Relaxed surfaces of Mg20Sb13 (P-3)

Miller indices refer to the conventional cell with roughly a = 16.5 Å, c = 7.2 Å. A slab's termination, or an adsorbate's site, needn't be the most stable one. Unless it was free, the lattice is the bulk crystal's, which may come from another functional.

A (03-31) slab (120 Mg and 78 Sb atoms), relaxed in r2SCAN+rVV10 with the first 89 atoms held:
198
Lattice="16.4746 0 0 -8.2373 25.9743 0 0 0 28.1154" pbc="T T F"
Mg 10.736 3.054 11.442
Mg 4.415 8.44 11.531
Sb 6.364 22.332 11.502
Sb 6.948 9.685 11.571
Mg -0.653 6.043 11.676
Sb 5.746 18.113 11.744
Sb 13.303 4.788 11.77
Mg 9.524 11.439 11.818
Mg 3.156 16.882 11.824
Mg -1.875 14.494 11.992
Sb 12.608 0.707 12.057
Sb 12.104 13.175 12.084
Mg 8.237 19.928 12.071
Mg 1.875 25.363 12.149
Mg 15.188 2.444 12.324
Mg -3.156 22.975 12.317
Sb 11.409 9.095 12.371
Sb -5.746 21.744 12.397
Mg 8.89 7.84 12.465
Sb 1.289 4.198 12.57
Mg 3.822 5.443 12.61
Sb 10.111 17.525 12.639
Mg -2.499 10.828 12.699
Mg 2.528 13.873 12.937
Mg 7.569 16.268 12.924
Sb 0 12.637 12.969
Mg -3.739 19.316 12.999
Mg 6.212 24.875 13
Sb -7.619 25.941 13.007
Mg 1.252 22.362 13.215
Mg 3.212 1.836 13.255
Mg 13.311 7.249 13.343
Sb -0.625 8.47 13.299
Sb -1.28 21.115 13.275
Mg 8.237 4.845 13.538
Mg 1.914 10.273 13.545
Sb 5.704 3.597 13.605
Sb -1.909 16.926 13.606
Mg -4.426 15.674 13.662
Sb 4.452 12.052 13.891
Mg 6.968 13.303 13.86
Mg 0.584 18.695 13.902
Sb -3.081 25.455 13.922
Mg -5.544 24.24 13.967
Mg 5.544 21.663 14.148
Mg 8.237 22.951 14.058
Mg 7.653 1.233 14.213
Sb 3.785 7.877 14.224
Sb 3.081 20.447 14.193
Mg 1.27 6.625 14.256
Sb 10.146 3.002 14.509
Mg 12.663 4.255 14.454
Sb 2.534 16.332 14.51
Mg 6.323 9.656 14.571
Mg 0 15.084 14.577
Sb 8.862 11.459 14.816
Mg 11.401 12.68 14.773
Sb 1.28 24.788 14.841
Mg 5.025 18.092 14.861
Mg -1.252 23.541 14.9
Mg 11.976 0.612 15.117
Sb 8.237 7.292 15.147
Sb 7.619 19.962 15.108
Mg -6.212 21.027 15.115
Mg 0.668 3.661 15.192
Mg 5.71 6.056 15.179
Mg 10.736 9.1 15.416
Sb 14.601 2.404 15.476
Mg 4.415 14.486 15.505
Sb 6.948 15.731 15.545
Sb -3.172 10.834 15.744
Mg -0.653 12.089 15.651
Sb 5.746 24.159 15.718
Mg 9.524 17.485 15.792
Mg 3.156 22.928 15.798
Mg 0 0 16.045
Sb 12.608 6.753 16.031
Mg -1.875 20.54 15.966
Mg 10.112 5.435 16.123
Sb -4.37 19.221 16.058
Mg 5.081 3.047 16.291
Mg -1.287 8.49 16.298
Sb 11.409 15.141 16.345
Sb 2.492 1.815 16.371
Mg 8.89 13.885 16.439
Sb 1.289 10.244 16.544
Mg 3.822 11.489 16.584
Sb -6.364 23.571 16.614
Mg -2.499 16.874 16.673
Sb 7.346 8.444 7.038
Mg 10.033 8.632 7.328
Mg 15.908 0.042 7.736
Sb 5.139 24.811 7.662
Sb 12.331 7.123 8.011
Mg -1.713 8.415 8.126
Sb 9.998 16.333 8.387
Sb 10.555 11.367 8.477
Sb -6.817 24.044 8.498
Mg 9.196 13.714 8.65
Mg -3.771 16.972 8.697
Mg 6.97 23.112 8.818
Mg -4.416 25.415 8.915
Mg 14.216 5.13 9.028
Sb 0.225 6.587 8.957
Mg 2.737 7.784 8.991
Mg 7.916 10.266 8.951
Sb -0.564 2.552 9.09
Sb -1.661 15.168 9.202
Mg -3.536 12.877 9.357
Mg 13.673 0.945 9.496
Mg 7.094 7.222 9.495
Sb -1.582 10.837 9.485
Mg 0.962 16.109 9.499
Mg -4.787 22.036 9.555
Sb -2.429 23.614 9.627
Mg 12.322 9.561 9.736
Sb -3.187 19.548 9.691
Mg 0.083 24.758 9.689
Mg 2.043 4.294 9.81
Sb 4.537 5.926 9.924
Mg 8.117 17.79 9.986
Sb 3.841 1.905 10.163
Mg 0.775 12.352 10.239
Sb 3.068 14.38 10.164
Mg 1.27 0.79 10.346
Sb 2.73 10.269 10.284
Mg -5.892 19.134 10.273
Mg 4.338 24.143 10.32
Mg 5.561 15.553 10.427
Mg -0.644 21.025 10.469
Sb 1.884 22.791 10.501
Mg 11.379 6.637 10.645
Mg 0.21 9.01 10.665
Sb 1.176 18.645 10.724
Mg 6.4 3.697 10.79
Sb 8.876 5.362 10.846
Sb 8.379 1.286 10.925
Mg -1.486 17.594 10.897
Mg 10.275 15.231 11.034
Mg 5.031 11.901 11.118
Sb 7.598 13.799 11.1
Mg 5.816 0.172 11.247
Mg -7.495 23.676 11.222
Mg 3.494 20.376 11.337
Mg -3.574 25.563 16.783
Mg 2.462 19.787 16.891
Mg 7.476 22.245 16.891
Sb 0.678 6.051 16.991
Mg 3.172 7.952 17.012
Mg 9.616 2.38 17.192
Sb -0.107 18.667 17.158
Sb -0.636 14.573 17.263
Mg 1.84 16.239 17.338
Sb 7.001 1.264 17.394
Mg 7.984 10.926 17.446
Mg -3.14 13.27 17.468
Sb -1.879 23.114 17.595
Mg 2.728 4.365 17.691
Mg 0.673 24.945 17.655
Mg -0.243 3.071 17.817
Sb 5.497 9.626 17.792
Mg 7.012 19.155 17.817
Mg -4.318 21.759 17.797
Sb 5.18 5.566 17.943
Mg 7.508 7.517 17.905
Sb 4.431 18.025 17.936
Sb 11.378 0.457 18.181
Mg 14.519 5.788 18.237
Sb 3.681 13.986 18.187
Mg 14.227 1.004 18.287
Mg 6.173 15.616 18.33
Mg 12.389 10.314 18.386
Mg 0.001 21.209 18.374
Sb 2.524 22.35 18.504
Mg 4.928 24.083 18.547
Mg 7.203 3.789 18.643
Mg 1.117 12.613 18.598
Mg -5.381 18.956 18.635
Mg 11.621 7.1 18.736
Sb 9.759 9.153 18.656
Sb 9.77 4.82 18.894
Sb 8.856 17.343 19
Mg 5.479 12.104 19.12
Sb 7.978 13.357 19.144
Mg 10.506 14.77 19.096
Mg 11.962 3.053 19.215
Mg 0.336 9.462 19.175
Mg 4.45 20.503 19.193
Mg -6.949 22.735 19.299
Sb -2.305 8.411 19.432
Sb 6.878 21.781 19.608
Sb 14.576 3.508 19.943
Mg 9.948 11.559 19.988
Sb 12.405 12.789 20.101
Mg 8.862 19.842 20.381
Sb -5.084 21.072 20.452
Mg -1.82 11.118 20.69
Sb 0.86 11.367 21.031

A (12-31) slab (120 Mg and 78 Sb atoms), relaxed in r2SCAN+rVV10 with the first 94 atoms held:
198
Lattice="17.9932 0 0 -1.7238 21.8591 0 0 0 28.9416" pbc="T T F"
Mg 16.569 2.106 11.484
Mg 5.903 11.142 11.457
Sb 0.516 15.698 11.514
Mg -0.545 18.563 11.671
Sb -1.608 21.579 11.721
Mg 12.668 4.223 11.771
Mg 1.851 13.227 11.795
Sb 14.446 17.742 11.964
Mg 13.328 20.656 12.008
Sb 13.916 1.709 12.072
Mg 8.639 6.289 12.116
Mg 15.801 15.273 12.161
Sb 10.378 19.821 12.178
Mg 10.976 0.873 12.302
Mg 4.563 8.39 12.268
Sb 9.944 3.815 12.389
Sb 8.034 0.022 12.525
Mg 11.7 17.352 12.487
Mg 7.027 2.922 12.62
Sb 3.942 2.099 12.814
Sb 5.873 5.909 12.77
Mg 0.498 10.433 12.784
Mg 7.653 19.411 12.804
Mg 2.909 5.019 12.959
Sb -0.054 4.128 13.148
Sb 1.876 7.938 13.104
Mg 14.434 12.485 13.114
Mg 3.597 21.464 13.134
Mg 16.784 7.116 13.298
Sb 15.778 10.016 13.393
Mg 10.388 14.544 13.431
Sb 13.868 6.223 13.529
Mg 1.256 1.647 13.65
Mg 12.835 9.164 13.616
Sb 11.71 12.075 13.74
Mg 15.172 3.749 13.802
Sb 9.896 8.329 13.846
Mg 6.286 16.624 13.758
Mg 8.76 11.24 13.91
Sb 7.641 14.154 13.954
Mg 11.144 5.815 14.147
Mg 2.243 18.669 14.123
Sb 5.702 10.317 14.197
Mg 4.64 13.334 14.247
Mg 7.242 7.931 14.434
Sb 3.579 16.198 14.404
Sb 1.635 12.535 14.523
Mg 16.185 20.755 14.461
Mg 0.574 15.408 14.618
Sb -0.482 18.29 14.729
Mg 13.831 0.934 14.786
Mg 2.923 10.124 14.796
Sb 15.612 14.517 14.864
Mg 14.526 17.413 15.01
Sb 13.468 20.342 15.047
Mg 9.8 3.013 15.085
Mg 4.364 7.528 15.121
Mg 16.921 12.043 15.157
Sb 11.529 16.573 15.195
Mg 10.471 19.503 15.232
Sb 11.109 0.54 15.377
Mg 5.805 4.932 15.446
Mg 12.889 14.122 15.456
Sb 7.486 18.625 15.512
Mg 6.43 21.507 15.623
Sb 7.093 2.522 15.719
Mg 1.485 7.125 15.807
Mg 8.812 16.16 15.781
Sb 3.425 20.717 15.838
Mg 4.088 1.722 15.995
Sb 3.025 4.739 16.044
Mg 15.577 9.241 16.095
Mg 4.761 18.246 16.119
Sb 1.086 0.902 16.288
Mg -0.033 3.816 16.332
Sb 16.825 6.727 16.396
Mg 11.549 11.307 16.44
Sb 15.011 2.981 16.502
Mg 0.717 20.291 16.484
Mg 13.886 5.892 16.626
Mg 7.472 13.409 16.592
Sb 12.853 8.833 16.713
Mg 16.333 0.512 16.811
Sb 10.943 5.041 16.848
Mg 9.937 7.94 16.943
Mg 12.286 2.571 17.127
Sb 6.851 7.118 17.138
Sb 8.782 10.928 17.094
Mg 3.407 15.452 17.108
Mg 5.818 10.037 17.283
Sb 4.785 12.957 17.428
Mg -0.65 17.504 17.438
Mg 8.23 4.623 17.458
Sb 2.855 9.147 17.472
Sb 13.8 16.753 7.383
Mg 12.378 19.091 7.357
Mg 8.152 21.206 7.508
Sb 9.482 18.668 7.643
Sb 5.445 20.715 7.884
Mg 1.665 3.461 8.011
Mg 5.594 1.096 8.094
Mg 11.16 16.404 8.137
Sb 2.806 0.909 8.436
Mg 6.813 18.41 8.447
Mg 15.514 5.439 8.655
Mg 17.616 0.249 8.794
Sb 16.956 3.061 8.754
Sb 13.233 21.161 8.915
Sb 11.003 1.354 9.005
Sb 12.827 4.946 9.008
Mg 11.477 7.367 8.997
Mg -0.061 19.931 9.023
Mg 13.854 2.034 9.205
Mg 15.016 18.739 9.231
Sb 6.964 3.298 9.265
Sb 8.74 6.98 9.348
Mg 7.428 9.421 9.319
Mg 9.855 4.082 9.508
Sb 4.666 9.033 9.543
Mg 3.373 11.514 9.641
Mg 10.551 20.754 9.561
Mg 8.338 0.871 9.836
Sb 2.804 5.326 9.786
Mg 5.855 6.075 9.844
Sb 16.719 7.601 9.968
Sb 0.657 11.139 10.021
Mg -0.695 13.592 10.019
Mg 13.482 15.803 10.031
Mg 4.374 2.991 10.153
Mg 1.677 8.262 10.213
Sb 12.676 9.513 10.328
Sb 14.574 13.195 10.372
Mg 0.024 5.225 10.522
Mg 15.565 10.342 10.543
Mg 9.24 17.783 10.463
Sb 10.539 15.231 10.635
Sb 8.613 11.562 10.692
Mg 5.093 19.945 10.659
Mg 1.485 2.629 10.852
Mg 14.038 7.093 10.871
Mg 11.668 12.26 10.879
Sb 4.586 13.63 11.038
Sb 6.429 17.329 10.979
Mg 7.527 14.295 11.11
Mg 9.999 9.138 11.165
Mg 1.221 21.857 11.159
Sb 2.423 19.338 11.328
Mg 3.372 16.38 11.543
Mg 1.575 12.176 17.416
Mg 15.629 14.14 17.742
Mg 13.283 19.482 17.728
Sb 16.759 11.293 17.841
Sb 0.682 15.01 17.779
Mg 9.239 21.507 18.04
Mg 4.126 6.707 18.112
Mg 11.712 16.215 18.083
Sb 12.689 13.396 18.174
Sb 14.643 17.055 18.159
Mg 6.896 1.627 18.393
Mg 0.073 8.803 18.372
Mg 7.728 18.302 18.405
Sb 8.711 15.427 18.477
Sb 10.605 19.072 18.477
Mg 3.535 20.406 18.728
Mg 2.913 3.817 18.783
Mg 14.018 10.896 18.773
Mg 6.006 15.212 18.791
Sb 6.531 21.039 18.812
Sb 4.569 17.552 18.878
Sb 4.158 1.289 19.1
Mg 9.971 12.82 19.097
Mg 1.158 0.718 19.161
Mg 16.693 5.965 19.2
Sb 0.568 19.567 19.247
Mg 1.847 17.094 19.259
Mg 15.163 2.821 19.391
Sb 0.188 3.495 19.415
Mg 6.709 11.988 19.379
Mg 12.508 7.991 19.451
Mg 8.09 9.547 19.555
Mg 15.816 19.221 19.552
Sb 14.493 21.666 19.564
Mg 11.103 4.713 19.728
Sb 13.933 5.49 19.73
Sb 12.17 1.785 19.861
Mg 11.777 21.222 19.881
Mg 7.008 6.297 20.028
Sb 9.734 7.371 20.078
Mg 9.486 1.268 20.209
Sb 8.13 3.657 20.162
Mg 5.401 3.297 20.595
Sb 4.2 5.767 20.727
Mg 1.372 5.74 20.83
Sb -0.204 7.934 20.984
Mg 15.049 7.743 21.207
Mg 10.65 9.84 21.299
Sb 13.403 9.952 21.309
Sb 8.643 11.796 21.36

A (4-1-31) slab (120 Mg and 78 Sb atoms), relaxed in r2SCAN+rVV10 with the first 82 atoms held:
198
Lattice="17.9932 0 0 1.1854 27.2233 0 0 0 24.5861" pbc="T T F"
Sb 1.661 3.21 10.359
Sb 11.524 7.426 10.41
Sb 7.418 9.487 10.412
Sb 3.421 11.543 10.419
Sb 17.348 13.689 10.405
Sb 13.28 15.777 10.42
Sb 9.264 17.967 10.364
Sb 5.159 19.973 10.432
Sb 1.088 22.07 10.41
Sb 15.048 24.166 10.409
Sb 10.979 26.277 10.426
Sb 5.807 1.12 10.482
Sb 15.539 5.38 10.483
Mg 4.364 8.463 10.632
Sb 13.441 1.148 10.844
Sb 5.306 5.382 10.844
Sb 11.182 11.545 10.781
Sb 2.921 15.805 10.781
Sb 16.927 17.872 10.838
Sb 4.754 24.176 10.831
Sb 9.373 3.236 10.859
Sb 1.31 7.438 10.852
Sb 15.197 9.499 10.853
Sb 7.067 13.715 10.905
Sb 12.858 19.983 10.854
Sb 8.825 22.078 10.854
Sb 18.642 26.182 10.9
Mg 8.298 16.104 12.136
Mg 0.668 1.295 12.249
Mg 10.578 5.508 12.242
Mg 16.345 11.799 12.239
Mg 12.301 13.863 12.232
Mg 4.16 18.061 12.233
Mg 18.104 20.155 12.243
Mg 14.066 22.253 12.238
Mg 9.973 24.376 12.241
Mg 14.609 3.408 12.277
Mg 15.725 15.443 12.335
Mg 11.668 17.574 12.317
Mg 7.55 19.7 12.32
Mg 3.463 21.766 12.333
Mg 13.399 25.982 12.334
Mg 5.921 26.436 12.266
Mg 8.173 0.8 12.403
Mg 4.086 2.867 12.415
Mg 17.962 4.992 12.418
Mg 13.905 7.124 12.401
Mg 6.631 7.553 12.351
Mg 9.938 9.162 12.367
Mg 2.311 9.775 12.359
Mg 5.818 11.283 12.368
Mg 9.326 12.792 12.376
Mg 1.699 13.405 12.368
Mg 5.006 15.014 12.385
Mg 17.416 23.808 12.401
Mg 15.564 0.313 12.497
Mg 11.525 2.412 12.492
Mg 7.477 4.506 12.502
Mg 17.328 8.704 12.503
Mg 13.284 10.768 12.496
Mg 1.059 17.059 12.494
Mg 15.021 19.159 12.459
Mg 10.968 21.272 12.486
Mg 6.901 23.354 12.469
Mg 2.849 25.414 12.494
Mg 3.339 6.463 12.6
Sb 4.57 8.852 13.83
Sb 12.174 23.608 13.835
Sb 2.811 0.489 13.881
Sb 16.772 2.584 13.881
Sb 12.703 4.695 13.897
Sb 14.433 13.068 13.882
Sb 10.327 15.129 13.883
Sb 6.33 17.185 13.891
Sb 2.264 19.33 13.876
Sb 16.189 21.419 13.891
Sb 8.068 25.615 13.904
Sb 8.716 6.762 13.954
Sb 18.448 11.022 13.954
Mg 7.273 14.104 14.103
Sb 14.091 17.187 14.253
Sb 5.83 21.447 14.253
Mg 1.218 2.652 6.681
Sb 6.117 16.35 7.004
Sb 8.016 5.895 7.066
Sb 17.989 9.931 7.234
Sb 13.877 11.819 7.221
Sb 1.652 18.109 7.215
Sb 15.61 20.319 7.242
Sb 11.581 22.491 7.211
Sb 16.405 1.625 7.316
Sb 12.158 3.448 7.278
Sb 9.546 14.037 7.312
Sb 7.376 24.664 7.318
Sb 3.555 27.102 7.257
Sb 4.14 8.017 7.494
Mg 6.376 13.49 7.467
Mg 3.101 5.044 7.667
Mg 6.097 4.093 8.312
Mg 5.396 10.63 8.317
Mg 3.824 16.887 8.33
Mg 9.914 4.518 8.408
Mg 11.77 12.983 8.419
Mg 9.598 23.746 8.599
Mg 3.73 2.123 8.67
Mg 14.425 2.872 8.741
Mg 16.068 11.14 8.706
Mg 17.776 19.485 8.651
Mg 13.724 21.648 8.679
Mg 6.31 7.164 8.789
Mg 2.116 9.193 8.768
Mg 17.398 3.895 8.881
Mg 6.722 18.309 8.889
Mg 5.637 26.21 8.87
Mg 9.179 7.593 8.992
Mg 1.016 11.917 9.012
Mg 7.937 15.63 8.95
Mg 10.87 15.934 9.049
Mg 8.575 26.572 9.045
Mg 0.5 0.915 9.084
Mg 8.533 11.982 9.125
Mg 14.749 13.796 9.108
Mg 16.65 22.276 9.059
Mg 12.561 24.398 9.089
Mg 2.619 25.096 9.119
Mg 12.948 5.416 9.151
Mg 17.073 8.037 9.198
Mg 12.93 9.911 9.182
Mg 18.629 16.306 9.177
Mg 14.654 18.462 9.197
Mg 2.694 19.933 9.157
Mg 10.643 20.662 9.153
Mg 6.52 22.708 9.191
Mg 16.489 26.908 9.169
Mg 11.136 1.657 9.261
Sb 10.568 0.515 14.583
Sb 6.471 2.621 14.623
Sb 16.342 6.807 14.6
Sb 12.289 8.906 14.592
Sb 18.088 15.199 14.629
Sb 10.016 19.41 14.578
Sb 1.923 23.56 14.631
Sb 15.799 25.625 14.558
Sb 2.405 4.704 14.715
Sb 8.131 11.162 14.668
Sb 4.364 13.097 14.711
Mg 12.712 14.687 15.531
Mg 8.724 16.927 15.526
Mg 4.561 18.879 15.534
Mg 14.431 23.108 15.546
Mg 5.121 0.086 15.57
Mg 1.089 2.082 15.593
Mg 15.022 4.208 15.574
Mg 10.996 6.258 15.638
Mg 6.889 8.351 15.561
Mg 2.845 10.485 15.559
Mg 16.725 12.629 15.638
Mg 18.614 20.999 15.561
Mg 10.457 25.152 15.556
Mg 12.68 19.204 15.679
Mg 8.299 21.469 15.67
Mg 10.715 10.844 15.842
Mg 16.472 17.276 15.775
Mg 4.522 23.434 15.797
Mg 13.073 0.358 15.868
Mg 8.972 2.447 15.882
Mg 4.931 4.537 15.945
Mg 0.817 6.691 15.915
Mg 14.799 8.73 15.913
Mg 2.595 15.002 15.877
Mg 18.268 25.483 15.884
Mg 11.3 21.906 15.969
Mg 11.904 3.128 16.15
Mg 3.759 7.29 16.138
Mg 13.641 11.488 16.105
Mg 1.444 17.753 16.07
Mg 3.192 26.144 16.114
Mg 16.003 1.095 16.194
Mg 7.86 5.251 16.238
Mg 9.608 13.593 16.191
Mg 5.481 15.705 16.2
Mg 17.722 9.51 16.262
Mg 15.572 20.216 16.386
Mg 7.445 24.398 16.394
Mg 6.542 12.687 16.541
Sb 7.746 15.031 17.512
Sb 13.42 21.265 17.542
Sb 9.551 23.251 17.549
Sb 0.17 0.268 17.601
Sb 14.083 2.397 17.59
Sb 10.042 4.444 17.63
Sb 5.961 6.645 17.606
Sb 1.962 8.73 17.594
Sb 15.776 10.798 17.635
Sb 11.802 12.869 17.563
Sb 3.622 17.085 17.57
Sb 17.682 19.143 17.599
Sb 5.356 25.493 17.622

A (0001) slab (80 Mg and 52 Sb atoms), relaxed in r2SCAN+rVV10 with the first 65 atoms held:
132
Lattice="16.4746 0 0 -8.2373 14.2674 0 0 0 28.8383" pbc="T T F"
Mg 5.081 1.467 11.738
Mg 12.663 3.667 11.738
Mg 8.237 4.756 11.748
Mg 6.968 9.133 11.738
Mg 9.489 0.38 11.757
Mg 0.668 2.724 11.829
Mg 3.822 5.86 11.757
Mg -0.653 6.97 11.769
Mg 11.401 8.028 11.757
Mg 2.528 10.217 11.769
Mg -1.875 11.348 11.769
Mg -6.212 12.327 11.829
Mg 5.544 13.484 11.829
Sb 2.492 0.724 12.723
Sb 14.601 1.796 12.723
Sb 7.619 11.747 12.723
Sb 10.146 2.932 12.754
Sb 5.704 4.014 12.754
Sb 1.289 5.209 12.82
Sb -3.172 6.202 12.766
Sb 8.862 7.321 12.754
Sb 4.452 8.419 12.766
Sb 0 9.512 12.784
Sb -4.37 10.547 12.82
Sb 3.081 12.779 12.82
Sb -1.28 13.913 12.766
Mg 0 0 14.419
Mg 11.976 1.112 14.418
Mg 7.653 2.208 14.395
Mg 3.212 3.34 14.418
Mg -1.287 4.452 14.421
Mg 10.736 5.524 14.395
Mg 6.323 6.536 14.395
Mg 1.914 7.732 14.443
Mg -2.499 8.744 14.443
Mg 9.524 9.816 14.418
Mg 5.025 10.927 14.421
Mg 0.584 12.059 14.443
Mg -3.739 13.156 14.421
Sb 5.156 1.489 16.019
Sb 12.608 3.721 16.019
Sb 6.948 9.058 16.019
Sb 9.517 0.354 16.072
Sb 0.618 2.52 16.115
Sb 8.237 4.756 16.054
Sb 3.785 5.848 16.072
Sb -0.625 6.947 16.084
Sb 11.409 8.065 16.072
Sb 2.534 10.253 16.084
Sb -1.909 11.335 16.084
Sb -6.364 12.472 16.115
Sb 5.746 13.543 16.115
Mg 2.693 0.783 17.01
Mg 14.45 1.941 17.01
Mg 7.569 11.544 17.01
Mg 10.112 2.92 17.07
Mg 5.71 4.05 17.07
Mg 1.27 5.134 17.101
Mg -3.164 6.24 17.081
Mg 8.89 7.298 17.07
Mg 4.415 8.408 17.081
Mg 0 9.512 17.091
Mg -4.426 10.601 17.101
Mg 3.156 12.8 17.101
Mg -1.252 13.887 17.081
Mg 11.969 1.091 7.963
Mg 7.613 2.129 7.959
Mg 3.198 3.357 7.963
Mg 10.824 5.528 7.959
Mg 6.275 6.61 7.959
Mg 9.545 9.819 7.963
Mg 0 0 8.177
Sb 5.083 1.458 8.725
Sb 12.671 3.673 8.725
Sb 8.237 4.756 8.696
Sb 6.958 9.136 8.725
Sb 9.465 0.319 8.799
Sb 0.694 2.617 8.759
Sb 3.781 5.911 8.799
Sb -0.611 6.98 8.843
Sb 11.466 8.037 8.799
Sb 2.498 10.248 8.843
Sb -1.887 11.306 8.843
Sb -6.318 12.358 8.759
Sb 5.624 13.56 8.759
Mg 0 9.512 9.739
Mg 2.581 0.683 9.807
Mg 14.593 1.893 9.807
Mg 1.156 5.272 9.84
Mg -2.969 6.249 9.818
Mg 4.31 8.572 9.818
Mg -4.25 10.63 9.84
Mg 7.538 11.691 9.807
Mg 3.094 12.632 9.84
Mg -1.341 13.714 9.818
Mg 10.179 2.861 9.904
Mg 5.625 4.022 9.904
Mg 8.908 7.385 9.904
Mg 0 0 11.245
Mg 0 0 18.195
Mg -0.678 6.891 18.936
Mg 2.609 10.235 18.936
Mg -1.931 11.409 18.936
Mg 9.547 0.574 19.034
Mg 5.005 1.625 18.982
Mg 12.564 3.522 18.982
Mg 3.96 5.712 19.034
Mg 11.204 7.981 19.034
Mg 7.142 9.12 18.982
Mg 0.845 2.683 19.078
Mg 8.237 4.756 19.115
Mg -6.336 12.194 19.078
Mg 5.491 13.657 19.078
Sb 2.458 0.599 19.916
Sb 14.727 1.829 19.916
Sb 7.527 11.839 19.916
Sb 10.157 2.977 19.985
Sb 5.737 3.982 19.985
Sb -3.231 6.18 20.04
Sb 8.818 7.308 19.985
Sb 4.501 8.379 20.04
Sb -1.27 13.976 20.04
Sb 1.294 5.202 20.137
Sb 0 9.512 20.14
Sb -4.379 10.546 20.137
Sb 3.085 12.787 20.137
Mg -1.291 4.376 20.768
Mg 5.093 10.962 20.768
Mg -3.802 13.197 20.768
Mg 2.007 7.716 20.898
Mg -2.559 8.672 20.898
Mg 0.552 12.148 20.898

A (21-30) slab (80 Mg and 52 Sb atoms), relaxed in r2SCAN+rVV10 with the first 50 atoms held:
132
Lattice="7.235 0 0 0 43.5876 0 0 0 24.9779" pbc="T T F"
Sb 1.653 9.109 10.537
Mg 4.573 9.091 10.571
Mg 2.662 6.476 10.672
Sb 5.582 6.458 10.706
Mg 4.644 1.278 10.821
Mg 0.002 3.887 10.794
Sb 1.696 1.182 11.008
Mg 2.591 42.065 10.962
Sb 5.539 42.178 11.139
Mg 0.002 39.459 11.213
Sb 1.665 36.884 11.391
Mg 4.585 36.867 11.359
Mg 2.671 34.247 11.52
Sb 5.6 34.247 11.52
Mg 0.024 31.635 11.612
Sb 1.653 28.988 11.811
Mg 4.573 28.967 11.779
Sb 5.57 26.337 11.942
Mg 2.65 26.356 11.911
Mg 7.211 23.681 12.031
Sb 1.653 21.058 12.212
Mg 4.573 21.096 12.211
Mg 2.681 18.447 12.36
Sb 5.636 18.49 12.425
Mg 4.554 13.166 12.637
Mg 0.002 15.809 12.553
Sb 1.599 13.131 12.706
Mg 2.65 10.511 12.766
Sb 5.57 10.547 12.767
Mg 7.211 7.954 12.899
Mg 4.554 5.281 13.041
Sb 1.599 5.359 13.036
Sb 5.539 2.592 13.186
Mg 2.591 2.801 13.176
Mg 0 0 13.317
Mg 3.617 0 13.317
Sb 1.696 40.996 13.448
Mg 4.644 40.787 13.459
Sb 5.636 38.229 13.599
Mg 2.681 38.306 13.594
Mg 0.024 35.633 13.736
Sb 5.636 30.457 13.928
Sb 1.665 33.04 13.868
Mg 4.585 33.077 13.869
Mg 2.681 30.422 13.998
Mg 7.233 27.779 14.082
Sb 1.599 25.098 14.21
Mg 4.554 25.14 14.274
Mg 2.662 22.491 14.424
Sb 5.582 22.53 14.423
Mg 0.782 18.251 7.001
Sb 1.739 28.831 7.196
Mg 2.831 16.17 7.253
Sb 5.529 25.962 7.272
Sb 5.253 17.654 7.426
Sb 1.395 20.948 7.53
Mg 2.7 26.206 7.502
Mg 4.572 28.593 7.477
Sb 1.96 13.32 7.7
Mg 0.243 31.227 7.712
Mg 4.066 20.126 7.916
Mg 7.111 23.431 7.968
Mg 4.746 12.937 8.143
Sb 5.633 10.253 8.214
Mg 0.049 15.665 8.347
Sb 5.559 2.248 8.401
Sb 1.671 5.09 8.42
Mg 2.764 10.696 8.461
Mg 4.531 4.862 8.637
Mg 2.677 2.474 8.651
Sb 1.668 40.842 8.676
Mg 0.008 7.684 8.767
Mg 4.557 40.665 8.921
Mg 4.648 33.012 9.049
Sb 5.573 38.042 9.002
Sb 1.776 33.097 9.126
Mg 2.707 38.265 9.187
Mg 7.227 43.379 9.165
Mg 0.02 27.484 9.346
Mg 2.621 30.295 9.496
Sb 5.523 30.291 9.495
Mg 7.152 35.489 9.514
Sb 5.38 22.064 9.723
Sb 1.629 24.894 9.737
Mg 4.606 24.855 9.707
Mg 2.52 22.199 9.797
Mg 0.186 19.721 10.046
Mg 4.609 17.124 10.12
Sb 1.681 17.047 10.242
Mg 2.592 14.325 10.305
Sb 5.595 14.401 10.364
Mg 6.996 11.695 10.492
Sb 1.709 17.291 14.759
Mg 4.621 17.322 14.791
Mg 2.596 14.579 14.922
Sb 5.53 14.589 14.871
Mg 0.024 19.895 14.874
Sb 1.624 9.459 15.131
Sb 5.38 6.8 15.217
Mg 4.567 9.516 15.188
Mg 2.456 6.739 15.323
Sb 1.776 1.214 15.405
Mg 0.005 12.055 15.377
Mg 0.073 39.729 15.431
Sb 5.578 42.25 15.638
Mg 4.877 1.458 15.812
Mg 0.039 31.781 15.811
Mg 2.721 34.624 15.941
Mg 4.588 36.982 15.885
Mg 2.762 42.184 15.895
Mg 6.85 4.368 16.014
Sb 1.733 37.262 16.012
Sb 5.589 34.363 16.139
Mg 7.195 23.996 16.21
Mg 4.583 29.11 16.209
Mg 2.669 26.733 16.283
Sb 1.73 29.364 16.424
Sb 5.531 26.495 16.539
Mg 7.216 16.081 16.615
Mg 4.538 21.176 16.66
Mg 2.681 18.818 16.91
Sb 1.696 21.478 16.88
Mg 7.129 8.171 16.984
Sb 5.55 18.586 17.124
Mg 4.518 13.304 17.154
Mg 2.528 3.146 17.336
Mg 2.644 10.942 17.309
Sb 1.672 13.587 17.4
Mg 4.285 5.597 17.593
Sb 5.494 10.687 17.566
Sb 1.483 5.8 17.809
Sb 5.275 3.066 18.03
